Relaxed structures: P63/mmc Ti2AlN(0001) on F-43m BeSe(110)

10 cells of Ti2AlN(0001) on 4 of BeSe(110), with [1-100] along [001]; the film is strained by +0.1% and −2.0% in the plane and +0.7% along its normal. The learned potential PET-MAD placed the film on the substrate, for up to three pairs of terminations. DFT then relaxed up to 6 Å on each side of the interface, with the rest of the substrate held and the rest of the film rigid, and the same atoms of each slab alone.

The interface (20 Al, 40 Be, 20 N, 40 Se and 40 Ti atoms), relaxed in r2SCAN+rVV10:
160
Lattice="0 5.1555 0 -14.582 0 0 0 0 43.2" pbc="T T F"
Se -14.58 1.208 6.617
Se -10.934 1.208 6.617
Se -7.289 1.208 6.617
Se -3.643 1.208 6.617
Be -12.757 2.209 7.165
Be -9.112 2.209 7.165
Be -5.466 2.209 7.165
Be -1.821 2.209 7.165
Be -14.579 0.011 8.495
Be -10.934 0.011 8.495
Be -7.288 0.011 8.495
Be -3.643 0.011 8.495
Se -12.758 3.871 8.558
Se -9.112 3.871 8.558
Se -5.467 3.871 8.558
Se -1.821 3.871 8.558
Se -10.936 1.28 10.365
Se -7.29 1.28 10.365
Se -3.645 1.28 10.365
Se 0.001 1.28 10.365
Be -12.758 2.573 10.387
Be -9.112 2.573 10.387
Be -5.467 2.573 10.387
Be -1.821 2.573 10.387
Be -10.937 0 12.186
Be -7.291 0 12.186
Be -3.646 0 12.186
Be 0 0 12.186
Se -12.759 3.867 12.186
Se -9.114 3.867 12.186
Se -5.468 3.867 12.186
Se -1.823 3.867 12.186
Se -10.937 1.289 14.009
Se -7.291 1.289 14.009
Se -3.646 1.289 14.009
Se 0 1.289 14.009
Be -12.759 2.578 14.009
Be -9.114 2.578 14.009
Be -5.468 2.578 14.009
Be -1.823 2.578 14.009
Be -10.937 0 15.832
Be -7.291 0 15.832
Be -3.646 0 15.832
Be 0 0 15.832
Se -12.759 3.867 15.832
Se -9.114 3.867 15.832
Se -5.468 3.867 15.832
Se -1.823 3.867 15.832
Se -10.937 1.289 17.654
Se -7.291 1.289 17.654
Se -3.646 1.289 17.654
Se 0 1.289 17.654
Be -12.759 2.578 17.654
Be -9.114 2.578 17.654
Be -5.468 2.578 17.654
Be -1.823 2.578 17.654
Be -7.297 5.098 19.424
Be -14.573 0.029 19.473
Be -3.642 0.004 19.477
Se -9.12 3.845 19.46
Se -12.748 3.894 19.481
Se -5.469 3.854 19.485
Se -1.818 3.913 19.477
Be -10.934 5.152 19.468
Se -7.31 1.15 21.244
Se 0 1.444 21.204
Be -9.088 2.469 21.193
Be -5.536 2.491 21.247
Se -10.934 1.273 21.289
Se -3.64 1.362 21.251
Be -12.728 2.648 21.329
Be -1.844 2.704 21.343
Be -14.419 0.603 23.14
Be -7.405 0.105 23.215
Se -9.144 3.504 23.171
Se -12.867 3.905 23.232
Se -1.812 4.032 23.236
Be -10.621 0.354 23.279
Be -3.528 0.714 23.308
Se -5.713 3.338 23.288
Ti -7.407 2.261 25.114
Ti -10.327 2.216 25.233
Ti -1.579 2.207 25.234
Ti -0.12 4.752 25.221
Ti -13.27 2.201 25.261
Ti -4.449 2.218 25.27
Ti -11.81 4.857 25.344
Ti -8.883 4.899 25.264
Ti -5.915 4.873 25.266
Ti -3.009 4.839 25.371
N -11.791 1.399 26.448
N -8.873 1.426 26.398
N -5.942 1.421 26.386
N -0.123 1.361 26.437
N -10.332 3.974 26.411
N -7.398 3.979 26.368
N -4.486 3.963 26.434
N -3.017 1.382 26.492
N -13.255 3.928 26.458
N -1.563 3.917 26.468
Ti -13.248 0.518 27.612
Ti -10.312 0.535 27.605
Ti -4.511 0.528 27.621
Ti -1.56 0.517 27.625
Ti -7.409 0.552 27.563
Ti -11.774 3.095 27.611
Ti -8.854 3.115 27.561
Ti -5.966 3.107 27.577
Ti -3.04 3.092 27.629
Ti -0.118 3.091 27.616
Al -13.24 2.229 29.851
Al -10.324 2.229 29.851
Al -7.407 2.229 29.851
Al -4.491 2.229 29.851
Al -1.575 2.229 29.851
Al -11.782 4.807 29.851
Al -8.866 4.807 29.851
Al -5.949 4.807 29.851
Al -3.033 4.807 29.851
Al -0.117 4.807 29.851
Ti -13.241 0.516 32.065
Ti -10.324 0.516 32.065
Ti -7.408 0.516 32.065
Ti -4.492 0.516 32.065
Ti -1.575 0.516 32.065
Ti -11.783 3.094 32.065
Ti -8.866 3.094 32.065
Ti -5.95 3.094 32.065
Ti -3.033 3.094 32.065
Ti -0.117 3.094 32.065
N -11.783 1.38 33.239
N -8.866 1.38 33.239
N -5.95 1.38 33.239
N -3.034 1.38 33.239
N -0.117 1.38 33.239
N -13.241 3.958 33.239
N -10.325 3.958 33.239
N -7.408 3.958 33.239
N -4.492 3.958 33.239
N -1.575 3.958 33.239
Ti -13.24 2.241 34.417
Ti -10.324 2.241 34.417
Ti -7.407 2.241 34.417
Ti -4.491 2.241 34.417
Ti -1.575 2.241 34.417
Ti -11.782 4.819 34.417
Ti -8.866 4.819 34.417
Ti -5.949 4.819 34.417
Ti -3.033 4.819 34.417
Ti -0.116 4.819 34.417
Al -13.239 0.532 36.652
Al -10.323 0.532 36.652
Al -7.407 0.532 36.652
Al -4.49 0.532 36.652
Al -1.574 0.532 36.652
Al -11.781 3.11 36.652
Al -8.865 3.11 36.652
Al -5.948 3.11 36.652
Al -3.032 3.11 36.652
Al -0.116 3.11 36.652

The strained slab of P63/mmc Ti2AlN(0001) alone (20 Al, 20 N and 40 Ti atoms), relaxed in r2SCAN+rVV10:
80
Lattice="0 5.1555 0 -14.582 0 0 0 0 25.6" pbc="T T F"
Ti -13.236 2.271 7.119
Ti -10.319 2.271 7.119
Ti -7.403 2.271 7.119
Ti -4.486 2.271 7.119
Ti -1.57 2.271 7.119
Ti -11.777 4.849 7.119
Ti -8.861 4.849 7.119
Ti -5.945 4.849 7.119
Ti -3.028 4.849 7.119
Ti -0.112 4.849 7.119
N -11.777 1.409 8.262
N -8.861 1.409 8.262
N -5.944 1.409 8.262
N -3.028 1.409 8.262
N -0.112 1.409 8.262
N -13.236 3.987 8.262
N -10.319 3.987 8.262
N -7.403 3.987 8.262
N -4.486 3.987 8.262
N -1.57 3.987 8.262
Ti -13.236 0.549 9.436
Ti -10.319 0.549 9.436
Ti -7.403 0.549 9.436
Ti -4.486 0.549 9.436
Ti -1.57 0.549 9.436
Ti -11.777 3.127 9.436
Ti -8.861 3.127 9.436
Ti -5.944 3.127 9.436
Ti -3.028 3.127 9.436
Ti -0.112 3.127 9.436
Al -13.235 2.255 11.684
Al -10.319 2.255 11.684
Al -7.402 2.255 11.684
Al -4.486 2.255 11.684
Al -1.57 2.255 11.684
Al -11.777 4.833 11.684
Al -8.861 4.833 11.684
Al -5.944 4.833 11.684
Al -3.028 4.833 11.684
Al -0.111 4.833 11.684
Ti -13.236 0.542 13.898
Ti -10.319 0.542 13.898
Ti -7.403 0.542 13.898
Ti -4.486 0.542 13.898
Ti -1.57 0.542 13.898
Ti -11.777 3.12 13.898
Ti -8.861 3.12 13.898
Ti -5.944 3.12 13.898
Ti -3.028 3.12 13.898
Ti -0.112 3.12 13.898
N -11.778 1.406 15.072
N -8.861 1.406 15.072
N -5.945 1.406 15.072
N -3.028 1.406 15.072
N -0.112 1.406 15.072
N -13.236 3.984 15.072
N -10.319 3.984 15.072
N -7.403 3.984 15.072
N -4.487 3.984 15.072
N -1.57 3.984 15.072
Ti -13.235 2.267 16.25
Ti -10.319 2.267 16.25
Ti -7.402 2.267 16.25
Ti -4.486 2.267 16.25
Ti -1.569 2.267 16.25
Ti -11.777 4.845 16.25
Ti -8.86 4.845 16.25
Ti -5.944 4.845 16.25
Ti -3.027 4.845 16.25
Ti -0.111 4.845 16.25
Al -13.234 0.558 18.485
Al -10.318 0.558 18.485
Al -7.401 0.558 18.485
Al -4.485 0.558 18.485
Al -1.569 0.558 18.485
Al -11.776 3.136 18.485
Al -8.86 3.136 18.485
Al -5.943 3.136 18.485
Al -3.027 3.136 18.485
Al -0.111 3.136 18.485
